Relaxed structures from a DFT study of these cases:
- the sublimation InBr3(s) → InBr3(g); layered structure, 2 formula units per primitive cell
- the sublimation 2 InBr3(s) → In2Br6(g); layered structure, 2 formula units per primitive cell
- gaseous InBr3 in the saturated vapor over solid InBr3; layered structure, 2 formula units per primitive cell
- gaseous In2Br6 in the saturated vapor over solid InBr3; layered structure, 2 formula units per primitive cell
- gaseous In2Br6, the dimer of InBr3; 2 formula units per primitive cell

They can include metastable forms, forms that only their symmetry keeps from distorting, and reference structures, such as a clean host or a free molecule. Many lattices were held, and may come from another functional.

The crystal (InBr3), relaxed in rev-vdW-DF2 with the lattice free:
{"group": "C2/m", "cell": {"a": 6.776, "b": 11.729, "c": 6.708, "beta": 109.14}, "sites": [["Br", "4i", 0.2334, 0, 0.7493], ["Br", "8j", 0.2475, 0.1724, 0.254], ["In", "4h", 0, 0.1666, 0.5]]}

A free molecule (3 Br and 1 In atoms), relaxed in rev-vdW-DF2:
4
pbc="F F F"
Br -1.755 -0.117 -1.721
Br -0.408 1.231 2.091
Br 2.163 -1.114 -0.37
In 0 0 0

A free molecule (6 Br and 2 In atoms), relaxed in rev-vdW-DF2:
8
pbc="F F F"
Br 1.757 -2.297 -2.33
Br -2.583 -1.946 -1.826
Br -1.757 2.297 2.33
Br 2.583 1.946 1.826
Br -0.05 1.343 -1.361
Br 0.05 -1.343 1.361
In -0.258 -1.326 -1.299
In 0.258 1.326 1.299

A free molecule (6 Br and 2 In atoms), relaxed in rev-vdW-DF2:
8
pbc="F F F"
Br -1.214 -2.432 -2.568
Br -2.338 1.79 -2.218
Br 1.142 2.464 2.492
Br 2.384 -1.735 2.3
Br 1.466 0.441 -1.147
Br -1.443 -0.523 1.142
In -1.105 -0.217 -1.497
In 1.107 0.212 1.497
